Relaxed structures from a DFT study of these cases:
- a Ga vacancy near the interface of amorphous Al2O3 on amorphous InGaZnO4
- a Ga vacancy with added H near the interface of amorphous Al2O3 on amorphous InGaZnO4

They can include metastable forms and reference structures, such as a clean host or a free molecule. Learned potentials proposed many of the starting structures, and made any amorphous part.

A periodic cell (Al52Ga19HIn20O158Zn20), relaxed in HSE06:
270
Lattice="11 0 0 0 11 0 0 0 25.6374" pbc="T T T"
Ga 8.363 3.718 0.232
O 7.575 9.443 0.244
O 0.263 9.888 0.257
In 2.607 3.931 0.488
Zn 3.548 0.509 0.633
Zn 6.869 0.193 0.655
O 5.727 7.18 0.747
Ga 5.703 5.283 1.085
O 8.991 5.291 1.101
In 10.948 6.101 1.132
In 3.58 7.48 1.088
In 9.398 9.042 1.07
O 5.822 3.194 1.197
O 1.379 7.678 1.156
O 3.848 5.361 1.331
O 3.057 2.176 1.627
O 9.07 2.656 1.611
Zn 10.98 2.865 1.593
O 3.334 9.795 1.595
O 0.395 0.938 1.734
Zn 1.458 9.611 1.841
O 0.898 4.449 2.211
O 5.813 0.264 2.347
O 8.801 10.533 2.521
Ga 5.804 2.082 2.586
O 9.634 7.508 2.561
O 6.374 5.527 2.906
Zn 8.438 5.756 2.922
Ga 10.369 0.271 3.082
O 4.245 7.67 3.118
Ga 2.831 1.974 3.413
Zn 8.815 2.83 3.494
O 0.402 9.699 3.518
In 4.263 9.845 3.468
O 1.054 6.697 3.796
O 7.133 2.026 3.883
O 4.581 2.627 3.908
Zn 4.964 4.635 3.972
Ga 1.334 4.848 3.975
Ga 10.726 7.957 3.985
O 2.908 0.316 4.137
In 7.361 10.863 4.149
O 9.27 4.505 4.281
In 5.986 7.29 4.305
O 1.663 2.966 4.389
Zn 2.868 7.101 4.351
O 6.014 9.341 4.404
O 10.099 1.421 4.502
O 3.192 5.143 4.6
Zn 1.608 10.169 5.041
O 7.838 6.871 5.099
O 2.965 8.824 5.206
Ga 5.688 2.343 5.515
O 8.707 10.018 5.532
Zn 0.083 2.897 5.641
O 6.112 4.167 5.578
O 10.592 8.081 5.789
O 0.81 4.825 5.897
O 6.476 0.78 5.973
In 8.237 4.974 5.972
O 4.995 6.83 6.148
In 2.742 3.913 6.318
In 9.745 0.48 6.485
In 8.609 8.198 6.636
O 4.126 2.273 6.66
Zn 0.256 6.477 6.709
O 0.797 10.685 6.745
In 3.816 8.268 7.023
O 9.722 2.535 7.067
Zn 2.71 0.813 7.238
O 1.482 2.437 7.191
Zn 5.638 5.345 7.288
O 9.38 6.247 7.393
O 4.1 10.314 7.531
O 1.695 7.596 7.646
In 6.271 10.74 7.737
O 7.417 4.377 7.808
O 6.975 8.744 7.879
Ga 0.765 9.205 7.876
O 3.905 4.484 8.001
O 8.376 0.386 8.131
In 8.049 2.508 8.526
Ga 4.383 2.58 8.576
O 10.038 9.019 8.564
O 6.052 1.79 8.718
In 0.218 2.934 8.771
Zn 8.569 5.444 9.021
O 4.067 8.194 9.142
O 3.283 1.116 9.218
O 5.767 6.021 9.252
O 1.817 9.672 9.375
Ga 3.807 10.074 9.529
O 10.925 1.077 9.63
O 9.458 3.745 9.652
Ga 4.21 5.24 9.747
Zn 2.196 7.559 9.687
In 6.169 8.007 9.698
O 5.696 10.259 9.944
In 9.311 10.893 9.923
O 1.628 3.83 10.025
Ga 9.904 7.92 10.08
Zn 1.618 0.435 10.185
O 8.291 7.016 10.186
O 4.435 3.456 10.3
O 0.377 6.91 10.351
Zn 6.146 1.134 10.62
O 8.075 1.475 10.595
O 2.995 6.109 10.826
Ga 2.882 2.977 11.159
O 9.718 9.386 11.25
In 0.958 5.255 11.465
O 3.304 9.866 11.545
O 2.142 1.444 11.724
In 9.22 2.792 11.728
O 5.818 7.981 11.937
Zn 7.863 6.352 12.028
O 5.179 1.442 12.246
O 10.995 3.609 12.314
O 5.824 6.547 12.291
O 8.323 4.583 12.361
O 3.046 4.162 12.639
Zn 4.72 10.601 12.577
Zn 3.885 6.043 12.726
O 10.139 1.06 12.81
Ga 2.215 9.117 12.872
Ga 0.942 1.262 13.059
Ga 9.761 9.063 13.079
O 8.274 7.928 13.174
O 0.505 8.308 13.258
O 3.26 7.737 13.447
H 2.921 3.732 13.498
Ga 5.916 2.324 13.644
O 0.677 5.622 13.557
O 7.783 2.278 13.658
Ga 6.575 8.398 13.714
O 1.665 10.673 13.793
O 6.006 4.129 13.931
O 6.121 10.194 13.912
Al 7.907 4.141 14.008
Al 0.152 4.008 14.114
O 1.143 2.522 14.323
Al 0.628 7.035 14.553
O 9.581 10.044 14.596
In 9.309 1.187 14.783
O 9.511 3.745 14.819
O 7.597 5.644 14.982
O 4.021 5.74 15.041
Al 5.772 5.435 15.218
Al 3.63 7.531 15.231
O 5.733 7.558 15.152
O 5.343 1.568 15.282
Al 6.224 0.018 15.518
O 10.183 7.298 15.518
O 3.267 9.351 15.458
Al 1.891 10.459 15.536
O 1.958 6.856 15.65
O 3.107 3.44 15.82
O 0.73 4.306 15.976
Al 2.478 5.123 16.021
Al 9.86 9.02 16.031
O 7.819 0.465 16.121
Al 1.464 2.536 16.112
Al 8.593 6.59 16.137
O 2.257 0.957 16.313
O 8.196 8.376 16.319
O 10.568 1.921 16.441
Al 4.624 2.822 16.425
O 0.52 9.684 16.372
O 5.748 4.217 16.623
Al 9.829 3.61 16.681
O 5.646 9.815 16.654
Al 6.5 8.199 16.912
Al 4.012 9.399 17.076
O 8.062 2.932 17.204
O 9.05 5.197 17.161
O 4.065 7.654 17.214
O 6.919 6.444 17.353
Al 7.281 4.537 17.526
Al 7.91 1.262 17.719
O 2.545 5.297 17.798
O 4.319 1.992 17.92
O 1.583 2.616 18.039
O 2.825 10.215 17.95
Al 1.055 9.621 18.116
Al 2.676 1.064 18.194
Al 2.863 6.947 18.35
O 10.361 3.538 18.48
O 1.434 7.955 18.51
O 6.498 0.629 18.573
O 10.261 9.136 18.571
O 9.312 0.836 18.722
Al 10.907 1.824 18.662
Al 1.236 4.351 18.658
O 6.77 8.569 18.662
O 0.884 0.26 18.839
O 0.176 5.749 18.965
Al 7.287 6.889 19.135
Al 9.481 5.074 19.216
O 7.507 4.809 19.287
O 9.024 6.882 19.319
Al 10.771 7.465 19.267
Al 5.149 1.592 19.477
Al 6.373 10.092 19.629
Al 9.453 10.306 19.639
O 3.422 0.964 19.927
O 4.707 9.396 19.878
O 3.538 6.768 19.959
O 1.982 4.239 20.331
O 6.034 6.493 20.347
O 0.481 1.957 20.449
O 5.981 2.951 20.401
O 7.95 10.044 20.466
Al 0.943 0.226 20.736
Al 6.216 4.744 20.767
Al 4.925 7.857 20.842
O 5.761 0.502 20.886
O 9.765 4.71 20.948
O 2.052 9.788 20.851
Al 3.738 10.478 20.911
O 0.147 7.537 20.992
Al 2.994 5.522 21.066
O 10.389 10.445 21.089
Al 1.345 3.034 21.477
Al 6.601 1.858 21.734
O 4.418 4.656 21.692
Al 0.053 5.82 21.776
Al 1.691 8.177 21.792
O 6.202 8.659 21.879
O 1.813 6.271 22.131
O 3.576 8.197 22.069
Al 7.617 9.575 22.14
O 8.265 2.338 22.267
O 7.213 4.88 22.316
Al 8.909 4.206 22.442
O 1.011 0.472 22.537
O 2.722 2.468 22.511
O 0.452 3.985 22.625
O 3.92 10.945 22.712
Al 4.165 3.405 22.921
Al 10.62 10.217 22.867
O 9.812 6 23.045
O 9.099 9.055 22.978
O 7.139 0.083 23.136
O 5.638 2.435 23.116
Al 2.499 0.846 23.285
O 0.791 8.861 23.292
Al 6.604 5.757 23.743
Al 4.164 7.929 23.68
Al 5.398 10.804 23.705
Al 8.458 1.353 23.766
O 5.062 6.471 23.763
Al 9.285 7.465 23.775
O 9.96 0.455 24.16
O 9.325 3.691 24.213
Al 0.103 3.899 24.314
O 7.615 7.136 24.272
O 5.305 9.163 24.392
O 4.078 3.474 24.688
O 2.824 8.017 24.805
O 2.139 0.504 24.939
Al 5.735 2.655 25.026
Al 1.047 8.38 25.027
O 6.691 4.577 25.123
O 5.2 0.816 25.188
O 7.51 1.933 25.17
O 1.024 5.076 25.237
O 10.28 7.645 25.244
Al 6.537 8.187 25.223
O 0.545 2.525 25.321
Al 0.421 0.71 25.471

A periodic cell (Al52Ga19HIn20O158Zn20, charge -1, net moment 1 μB), relaxed in HSE06:
270
Lattice="11 0 0 0 11 0 0 0 25.6374" pbc="T T T"
Ga 8.362 3.702 0.228
O 7.574 9.423 0.246
O 0.262 9.876 0.262
In 2.607 3.915 0.477
Zn 3.558 0.477 0.625
Zn 6.853 0.166 0.655
O 5.741 7.162 0.766
Ga 5.703 5.266 1.095
O 8.993 5.275 1.099
In 10.945 6.088 1.112
In 3.589 7.467 1.088
In 9.393 9.027 1.076
O 5.819 3.179 1.199
O 1.379 7.661 1.15
O 3.847 5.347 1.323
O 3.065 2.153 1.611
O 9.057 2.647 1.619
Zn 10.965 2.852 1.586
O 3.326 9.769 1.599
O 0.383 0.93 1.734
Zn 1.45 9.584 1.846
O 0.888 4.439 2.183
O 5.778 0.239 2.332
O 8.784 10.517 2.53
Ga 5.775 2.053 2.578
O 9.61 7.489 2.567
O 6.377 5.508 2.923
Zn 8.433 5.73 2.917
Ga 10.353 0.265 3.079
O 4.261 7.65 3.122
Ga 2.818 1.947 3.392
Zn 8.774 2.82 3.498
O 0.373 9.681 3.502
In 4.251 9.824 3.477
O 1.05 6.695 3.761
O 7.104 1.99 3.875
O 4.566 2.606 3.907
Ga 1.327 4.848 3.937
Zn 4.979 4.612 3.993
Ga 10.705 7.934 3.989
O 2.881 0.294 4.129
In 7.367 10.841 4.179
O 1.635 2.949 4.339
O 9.22 4.489 4.3
Zn 2.868 7.076 4.337
In 5.987 7.281 4.341
O 6.006 9.335 4.413
O 10.061 1.412 4.496
O 3.186 5.12 4.556
Zn 1.576 10.129 5.025
O 7.821 6.881 5.171
O 2.948 8.8 5.181
Ga 5.682 2.308 5.517
Zn 0.013 2.916 5.589
O 6.116 4.128 5.608
O 8.701 10.01 5.58
O 0.787 4.817 5.834
O 10.593 8.063 5.787
O 6.515 0.778 6.005
In 8.21 4.973 6.015
In 2.692 3.833 6.226
O 4.978 6.805 6.171
In 9.716 0.507 6.515
O 4.095 2.225 6.612
Zn 0.294 6.463 6.713
In 8.627 8.2 6.712
O 0.755 10.67 6.711
O 9.641 2.593 7.029
In 3.794 8.262 7.022
Zn 2.654 0.76 7.145
O 1.409 2.386 7.103
Zn 5.564 5.314 7.327
O 9.43 6.211 7.379
O 4.108 10.309 7.431
O 1.69 7.611 7.644
In 6.267 10.743 7.774
O 3.822 4.462 7.876
O 7.367 4.481 7.899
Ga 0.717 9.2 7.858
O 6.962 8.74 7.956
O 8.384 0.411 8.185
Ga 4.321 2.513 8.53
In 8.023 2.548 8.529
O 9.996 8.98 8.54
O 6.038 1.858 8.682
In 0.229 3.006 8.719
Zn 8.73 5.448 9.035
O 3.225 1.058 9.084
O 4.093 8.267 9.117
O 1.761 9.724 9.334
O 5.514 5.98 9.351
Ga 3.757 10.127 9.451
O 10.928 1.159 9.629
O 9.451 3.724 9.645
O 1.527 4.324 9.609
Ga 3.334 4.94 9.614
Zn 2.11 7.699 9.747
H 6.024 5.317 9.822
In 6.131 7.998 9.764
O 5.594 10.457 9.929
In 9.315 10.975 10.007
Ga 9.875 7.932 10.113
Zn 1.649 0.548 10.183
O 4.268 3.429 10.191
O 8.268 6.975 10.175
O 0.336 6.956 10.455
Zn 6.096 1.242 10.624
O 8.02 1.532 10.621
O 2.954 6.292 10.774
O 9.685 9.412 11.255
In 1.109 5.222 11.544
O 3.247 9.916 11.475
O 2.152 1.622 11.672
In 9.256 2.809 11.726
Ga 3.53 2.804 11.794
O 6.05 8.511 11.768
Zn 7.919 6.36 12.06
O 5.048 1.708 12.233
O 0.066 3.557 12.295
Zn 4.992 10.112 12.258
O 8.336 4.564 12.369
O 2.998 4.358 12.53
Zn 3.985 6.056 12.599
O 5.952 6.466 12.617
O 10.146 1.043 12.743
Ga 2.264 9.148 12.879
Ga 0.957 1.317 12.988
Ga 9.794 9.061 13.09
O 8.374 7.873 13.234
O 0.552 8.333 13.291
O 3.384 7.784 13.4
O 7.79 2.242 13.648
O 0.525 5.628 13.566
Ga 6.575 8.256 13.611
Ga 5.946 2.309 13.72
O 1.67 10.715 13.75
O 6.161 10.149 13.876
O 6.045 4.111 13.983
Al 7.926 4.127 14.023
Al 0.176 3.98 14.116
O 1.051 2.438 14.381
Al 0.612 7.031 14.555
O 9.623 10.061 14.6
In 9.357 1.191 14.771
O 9.523 3.672 14.824
O 7.642 5.619 15.019
O 4.064 5.741 15.123
Al 5.802 5.448 15.238
Al 3.659 7.518 15.201
O 5.774 7.566 15.19
O 5.361 1.538 15.308
O 3.232 9.341 15.445
Al 1.877 10.478 15.488
Al 6.251 10.968 15.464
O 1.983 6.832 15.585
O 10.212 7.312 15.575
O 3.12 3.41 15.861
O 0.743 4.284 15.979
Al 2.525 5.106 15.994
Al 9.872 9.035 16.043
O 7.835 0.462 16.098
Al 1.494 2.522 16.128
Al 8.618 6.602 16.16
O 2.275 0.931 16.334
Al 4.644 2.812 16.443
O 8.219 8.387 16.351
O 0.534 9.703 16.376
O 10.579 1.897 16.523
O 5.772 4.2 16.646
O 5.646 9.825 16.644
Al 9.859 3.602 16.69
Al 6.5 8.201 16.883
Al 4.005 9.409 17.036
O 8.089 2.929 17.218
O 9.083 5.194 17.178
O 4.069 7.671 17.215
O 6.942 6.439 17.357
Al 7.305 4.531 17.525
Al 7.925 1.249 17.697
O 2.541 5.304 17.785
O 4.337 1.981 17.94
O 2.865 10.203 17.994
O 1.608 2.605 18.053
Al 1.083 9.621 18.107
Al 2.698 1.052 18.203
Al 2.881 6.947 18.338
O 10.392 3.544 18.493
O 1.444 7.949 18.506
O 6.518 0.628 18.574
Al 10.914 1.808 18.619
O 6.764 8.571 18.646
O 10.279 9.136 18.577
O 9.309 0.82 18.732
Al 1.251 4.343 18.652
O 0.899 0.25 18.843
O 0.202 5.747 19.019
Al 7.3 6.901 19.12
Al 9.496 5.074 19.209
O 7.52 4.809 19.291
O 9.037 6.885 19.313
Al 10.786 7.471 19.264
Al 5.169 1.589 19.484
Al 6.388 10.096 19.603
Al 9.451 10.292 19.642
O 3.443 0.961 19.948
O 4.743 9.396 19.931
O 3.557 6.764 19.955
O 2.01 4.219 20.326
O 0.482 1.947 20.443
O 5.987 2.966 20.403
O 6.062 6.505 20.355
O 7.948 9.993 20.471
Al 0.936 0.222 20.731
Al 6.244 4.754 20.756
O 5.806 0.517 20.896
O 9.756 4.709 20.947
Al 4.94 7.85 20.863
O 2.051 9.78 20.861
Al 3.731 10.469 20.913
O 0.14 7.555 20.997
Al 3.002 5.515 21.053
O 10.382 10.445 21.096
Al 1.352 3.022 21.464
Al 6.613 1.883 21.727
O 4.427 4.666 21.704
Al 0.047 5.824 21.743
Al 1.692 8.168 21.791
O 6.195 8.625 21.962
O 1.805 6.259 22.107
O 3.574 8.173 22.079
Al 7.617 9.551 22.149
O 8.275 2.326 22.282
O 7.224 4.871 22.321
Al 8.925 4.2 22.447
O 1.014 0.461 22.539
O 2.727 2.46 22.513
O 0.445 3.96 22.613
O 3.928 10.932 22.713
Al 4.171 3.401 22.915
Al 10.625 10.205 22.865
O 9.828 5.995 23.039
O 9.107 9.041 22.984
O 5.648 2.438 23.116
O 7.153 0.049 23.162
Al 2.505 0.836 23.282
O 0.797 8.852 23.298
Al 6.611 5.743 23.748
Al 4.172 7.923 23.686
Al 5.408 10.779 23.7
Al 8.45 1.319 23.767
O 5.075 6.468 23.8
Al 9.292 7.452 23.774
O 9.964 0.441 24.166
O 9.332 3.701 24.221
Al 0.111 3.888 24.303
O 7.628 7.116 24.284
O 5.291 9.156 24.43
O 4.081 3.464 24.684
O 2.827 8.002 24.808
O 2.142 0.489 24.937
Al 5.738 2.645 25.022
Al 1.052 8.37 25.028
O 6.692 4.561 25.128
O 5.202 0.806 25.177
O 7.514 1.921 25.171
O 1.034 5.066 25.221
O 10.282 7.634 25.247
Al 6.535 8.162 25.225
O 0.548 2.514 25.319
Al 0.423 0.697 25.468

A periodic cell (Al52Ga19HIn20O158Zn20, charge -2), relaxed in HSE06:
270
Lattice="11 0 0 0 11 0 0 0 25.6374" pbc="T T T"
Ga 8.367 3.693 0.226
O 7.566 9.398 0.23
O 0.262 9.855 0.25
In 2.602 3.896 0.482
Zn 3.556 0.472 0.641
Zn 6.854 0.143 0.652
O 5.753 7.142 0.785
Ga 5.698 5.244 1.103
O 8.989 5.266 1.104
In 10.945 6.069 1.122
In 3.591 7.449 1.084
O 1.377 7.642 1.146
In 9.386 8.998 1.054
O 5.808 3.162 1.202
O 3.842 5.332 1.315
O 3.045 2.143 1.631
O 9.061 2.637 1.614
Zn 10.966 2.83 1.576
O 3.327 9.751 1.597
O 0.38 0.908 1.708
Zn 1.449 9.566 1.835
O 0.9 4.408 2.183
O 5.78 0.223 2.332
O 8.776 10.495 2.492
Ga 5.789 2.041 2.587
O 9.597 7.476 2.563
O 6.365 5.469 2.936
Zn 8.431 5.708 2.933
Ga 10.347 0.236 3.045
O 4.248 7.613 3.118
Ga 2.801 1.946 3.418
Zn 8.793 2.801 3.505
O 0.366 9.659 3.487
In 4.226 9.788 3.489
O 1.03 6.666 3.743
O 7.126 1.965 3.863
O 4.564 2.583 3.909
Ga 1.317 4.818 3.944
Zn 4.975 4.581 4.028
Ga 10.697 7.917 3.982
O 2.861 0.277 4.114
In 7.335 10.811 4.128
O 9.247 4.485 4.28
Zn 2.849 7.046 4.319
In 5.986 7.236 4.34
O 10.09 1.388 4.45
O 1.618 2.933 4.39
O 5.999 9.283 4.378
O 3.177 5.096 4.574
Zn 1.555 10.129 5.023
O 2.915 8.779 5.149
O 7.799 6.798 5.204
Ga 5.614 2.274 5.546
Zn 10.945 2.978 5.648
O 6.113 4.071 5.643
O 8.65 9.99 5.554
O 0.779 4.84 5.839
O 10.567 8.063 5.778
O 6.405 0.703 5.935
In 8.257 4.858 6.056
O 4.951 6.786 6.166
In 2.643 3.856 6.287
In 9.645 0.546 6.421
O 4.001 2.217 6.608
Zn 0.274 6.473 6.728
In 8.597 8.164 6.699
O 0.71 10.688 6.695
O 9.318 2.683 6.751
In 3.761 8.252 6.999
Zn 2.551 0.778 7.168
O 1.271 2.439 7.166
Zn 5.57 5.303 7.304
O 9.433 6.19 7.389
O 4.03 10.309 7.385
O 1.667 7.619 7.622
In 6.257 10.733 7.731
Ga 0.675 9.205 7.844
O 3.85 4.446 7.913
O 7.334 4.544 7.973
O 6.955 8.73 7.955
O 8.418 0.433 8.142
Ga 4.31 2.52 8.533
In 8.039 2.575 8.495
O 6.046 1.891 8.585
O 9.97 8.963 8.554
In 0.409 2.981 8.981
O 3.167 1.095 9.066
Zn 8.766 5.448 9.071
O 4.095 8.264 9.086
O 1.756 9.699 9.297
Ga 3.747 10.131 9.364
O 5.453 5.973 9.458
O 9.528 3.691 9.589
O 10.997 1.104 9.717
O 1.696 4.357 9.689
Ga 3.537 5.008 9.708
Zn 2.092 7.691 9.729
H 6.082 5.314 9.765
In 6.121 8.049 9.805
O 5.559 10.529 9.782
In 9.329 10.956 9.964
Ga 9.846 7.908 10.144
O 4.376 3.403 10.221
O 8.24 6.943 10.227
Zn 1.716 0.423 10.319
O 0.326 6.931 10.429
Zn 6.107 1.261 10.553
O 8.035 1.537 10.571
O 2.991 6.365 10.819
O 9.697 9.415 11.248
O 3.188 9.992 11.443
In 1.18 5.252 11.575
O 2.163 1.683 11.681
In 9.259 2.779 11.747
O 6.066 8.747 11.713
Ga 3.585 2.808 11.81
O 5.068 1.615 12.224
Zn 7.793 6.319 12.162
O 0.066 3.593 12.273
Zn 4.961 10.254 12.268
O 8.313 4.521 12.362
O 3.073 4.383 12.507
Zn 4.031 6.119 12.629
O 10.181 1.054 12.751
Ga 2.255 9.172 12.87
Ga 0.981 1.335 13.002
O 5.947 6.409 13.033
Ga 9.761 9.042 13.085
O 8.325 7.896 13.22
O 0.548 8.342 13.28
O 3.395 7.854 13.41
Ga 6.472 8.278 13.52
O 7.833 2.172 13.626
O 0.577 5.636 13.578
Ga 5.985 2.203 13.73
O 1.689 10.734 13.761
O 6.116 10.186 13.914
O 6.083 3.985 14.001
Al 7.931 4.072 14.033
Al 0.186 3.994 14.113
O 1.081 2.47 14.375
Al 0.634 7.049 14.56
O 9.641 10.065 14.587
In 9.375 1.177 14.787
O 9.538 3.655 14.81
Al 5.834 5.63 14.795
O 7.677 5.603 14.997
O 4.073 5.769 15.06
Al 3.689 7.553 15.218
O 5.76 7.653 15.234
O 5.357 1.52 15.331
O 3.246 9.367 15.479
Al 1.888 10.487 15.501
Al 6.246 10.961 15.505
O 2.003 6.858 15.595
O 10.216 7.321 15.553
O 3.128 3.426 15.862
O 0.743 4.297 15.979
Al 2.568 5.127 15.98
Al 9.878 9.04 16.025
O 7.844 0.463 16.115
Al 1.511 2.547 16.129
Al 8.611 6.613 16.151
O 2.267 0.945 16.34
Al 4.676 2.857 16.441
O 8.239 8.411 16.358
O 0.536 9.71 16.38
O 10.594 1.904 16.525
Al 9.871 3.618 16.684
O 5.766 4.199 16.674
O 5.652 9.851 16.717
Al 6.517 8.214 16.884
Al 4.011 9.418 17.071
O 8.121 2.955 17.2
O 9.114 5.216 17.174
O 4.059 7.681 17.239
O 7.001 6.476 17.361
Al 7.275 4.566 17.468
Al 7.935 1.284 17.695
O 2.532 5.315 17.779
O 4.334 1.98 17.927
O 2.859 10.217 18.013
O 1.616 2.614 18.058
Al 1.08 9.631 18.112
Al 2.707 1.069 18.195
Al 2.874 6.951 18.34
O 10.412 3.56 18.489
O 1.439 7.957 18.515
O 6.537 0.663 18.59
Al 10.923 1.819 18.612
O 10.282 9.15 18.596
O 9.313 0.842 18.739
Al 1.256 4.35 18.652
O 6.784 8.585 18.66
O 0.894 0.257 18.85
O 0.218 5.752 19.083
Al 7.318 6.911 19.113
Al 9.491 5.076 19.191
O 7.526 4.819 19.267
O 9.051 6.89 19.336
Al 10.785 7.486 19.275
Al 5.169 1.613 19.469
Al 6.395 10.114 19.59
Al 9.451 10.312 19.645
O 4.752 9.407 19.935
O 3.442 0.985 19.951
O 3.562 6.766 19.954
O 2.033 4.209 20.323
O 0.485 1.951 20.447
O 5.987 2.98 20.406
O 6.075 6.514 20.353
O 7.946 10.018 20.482
Al 0.94 0.228 20.732
Al 6.275 4.763 20.728
O 5.79 0.529 20.898
O 9.745 4.694 20.935
Al 4.945 7.853 20.855
O 2.068 9.793 20.872
Al 3.749 10.497 20.907
O 0.134 7.586 21.008
Al 3.007 5.516 21.05
O 10.384 10.454 21.101
Al 1.363 3.023 21.46
Al 6.605 1.894 21.723
O 4.427 4.679 21.724
Al 0.037 5.832 21.697
Al 1.697 8.171 21.788
O 6.19 8.623 21.978
O 1.793 6.256 22.085
O 3.576 8.152 22.081
Al 7.615 9.547 22.15
O 8.27 2.316 22.286
O 7.23 4.864 22.315
Al 8.936 4.197 22.442
O 1.014 0.459 22.548
O 2.731 2.456 22.519
O 0.441 3.949 22.606
O 3.931 10.927 22.719
Al 4.171 3.402 22.918
Al 10.628 10.198 22.863
O 9.831 5.991 23.014
O 9.107 9.032 22.981
O 5.648 2.438 23.122
O 7.149 0.034 23.174
Al 2.508 0.831 23.286
O 0.803 8.849 23.3
Al 6.617 5.723 23.746
Al 4.172 7.914 23.685
Al 5.406 10.764 23.708
Al 8.442 1.302 23.765
O 5.094 6.475 23.835
Al 9.296 7.439 23.761
O 9.959 0.429 24.166
O 9.334 3.707 24.222
Al 0.115 3.881 24.294
O 7.637 7.093 24.283
O 5.28 9.145 24.444
O 4.079 3.452 24.69
O 2.825 7.98 24.806
O 2.149 0.479 24.942
Al 5.738 2.634 25.024
Al 1.05 8.349 25.022
O 6.691 4.542 25.13
O 5.201 0.795 25.184
O 7.515 1.909 25.171
O 1.032 5.055 25.225
O 10.284 7.61 25.237
Al 6.525 8.13 25.215
O 0.551 2.502 25.306
Al 0.423 0.681 25.455
